Relaxed structures from a DFT study of the aqueous cleavage of the Ge-O bond of Ge(OH)3-OGe(OH)3 (a cluster model of GeO2) by HF2⁻ with NH4⁺; 3 further explicit waters, its parts already together

They can include metastable forms and fragments. Learned potentials proposed many of the starting structures.

The reactants' complex (2 F, 2 Ge, 17 H, 1 N and 10 O atoms, singlet), relaxed in B3LYP-D4 in a continuum of water:
32
pbc="F F F"
O 0.848 -2.005 1.078
Ge 1.937 -0.682 0.65
O 3.607 -1.271 0.697
O 1.666 0.714 1.722
O 1.778 -0.195 -1.043
Ge 0.436 0.466 -1.994
O -0.87 -0.723 -2.152
O 1.239 0.816 -3.537
O -0.165 1.991 -1.336
F -1.931 1.985 0.528
F -1.428 -1.405 2.107
N -2.813 -0.52 -0.076
O -0.147 -3.138 -1.262
O 1.856 2.975 0.324
O -0.859 0.939 2.443
H -0.032 -1.739 1.49
H 3.854 -1.623 1.568
H 1.817 1.584 1.242
H -0.562 -1.647 -1.914
H 0.633 1.194 -4.194
H -0.876 1.927 -0.626
H 0.571 -3.572 -1.748
H -2.397 -1.028 0.737
H -2.742 0.499 0.13
H -2.232 -0.695 -0.92
H -3.783 -0.804 -0.233
H 0.259 -2.842 -0.413
H 0.125 0.918 2.235
H 1.133 2.759 -0.311
H 1.544 3.753 0.812
H -1.319 1.437 1.634
H -1.147 -0.068 2.363

The products' complex (2 F, 2 Ge, 17 H, 1 N and 10 O atoms, singlet), relaxed in B3LYP-D4 in a continuum of water:
32
pbc="F F F"
O -0.19 2.937 3.033
Ge -0.222 1.312 2.324
O -1.084 1.456 0.777
O -1.171 0.244 3.368
O 1.453 0.745 2.146
Ge 2.034 0.841 -1.234
O 2.947 1.603 0.059
O 0.52 1.731 -1.455
O 1.82 -0.901 -1.108
F 3 1.073 -2.686
F 1.566 -1.658 1.281
N -0.791 -1.587 -2.092
O -1.006 0.896 -3.542
O -0.791 -2.21 2.191
O -2.307 -1.017 0.193
H 0.266 2.959 3.89
H -0.498 1.618 -0.004
H -1.098 -0.694 3.055
H 2.482 1.415 0.918
H -0.027 1.428 -2.229
H 1.729 -1.218 -0.142
H -0.592 1.016 -4.412
H -1.407 -1.442 -1.252
H 0.201 -1.493 -1.791
H -0.957 -2.507 -2.508
H -0.983 -0.837 -2.78
H -1.866 1.342 -3.606
H 1.503 -0.224 1.865
H -0.823 -3.071 2.632
H 0.141 -2.094 1.848
H -1.875 -1.554 0.895
H -1.974 -0.109 0.369

An intermediate (2 F, 2 Ge, 17 H, 1 N and 10 O atoms, singlet), relaxed in B3LYP-D4 in a continuum of water:
32
pbc="F F F"
O -1.484 1.324 1.256
Ge 0.25 1.089 1.509
O 0.501 0.094 2.939
O 1.116 2.617 1.66
O 0.948 0.265 0.057
Ge 2.203 0.902 -1.383
O 3.088 1.739 -0.056
O 0.795 1.764 -2.097
O 2.524 -0.794 -1.824
F 3.363 1.506 -2.665
F 0.621 -2.118 -0.296
N -1.957 -1.483 -1.022
O -1.785 1.341 -1.429
O -0.251 -2.414 2.187
O -2.745 -1.206 1.728
H -1.683 1.419 0.284
H 0.233 -0.849 2.768
H 1.953 2.54 1.142
H 3.808 2.281 -0.417
H 1.049 2.244 -2.901
H 1.944 -1.43 -1.351
H -0.868 1.551 -1.742
H -2.467 -2.07 -1.688
H -2.418 -1.501 -0.087
H -0.98 -1.826 -0.9
H -1.939 -0.495 -1.347
H -2.383 1.933 -1.907
H 0.758 -0.757 -0.024
H 0.049 -3.212 2.647
H 0.128 -2.453 1.272
H -1.955 -1.717 2.01
H -2.416 -0.284 1.679

An intermediate (2 F, 2 Ge, 17 H, 1 N and 10 O atoms, singlet), relaxed in B3LYP-D4 in a continuum of water:
32
pbc="F F F"
O -1.162 1.249 1.31
Ge 0.557 0.859 1.558
O 0.684 -0.281 2.897
O 1.497 2.272 2.058
O 1.209 0.173 0.044
Ge 2.231 0.956 -1.4
O 2.466 2.462 -0.435
O 0.763 0.806 -2.445
O 3.42 -0.385 -1.331
F 3.184 1.689 -2.814
F 0.4 -2.012 -0.447
N -2.324 -1.275 -0.944
O -1.621 1.439 -1.358
O -0.5 -2.617 2.084
O -2.78 -0.985 1.85
H -1.357 1.406 0.347
H 0.255 -1.15 2.692
H 1.976 2.592 1.256
H 2.987 3.114 -0.93
H 0.953 1.138 -3.338
H 3.209 -0.979 -0.593
H -0.749 1.302 -1.812
H -2.971 -1.787 -1.549
H -2.664 -1.266 0.045
H -1.389 -1.716 -0.956
H -2.224 -0.288 -1.26
H -2.041 2.201 -1.784
H 0.77 -1.033 -0.235
H -0.26 -3.473 2.471
H -0.15 -2.621 1.168
H -2.091 -1.646 2.073
H -2.275 -0.144 1.778
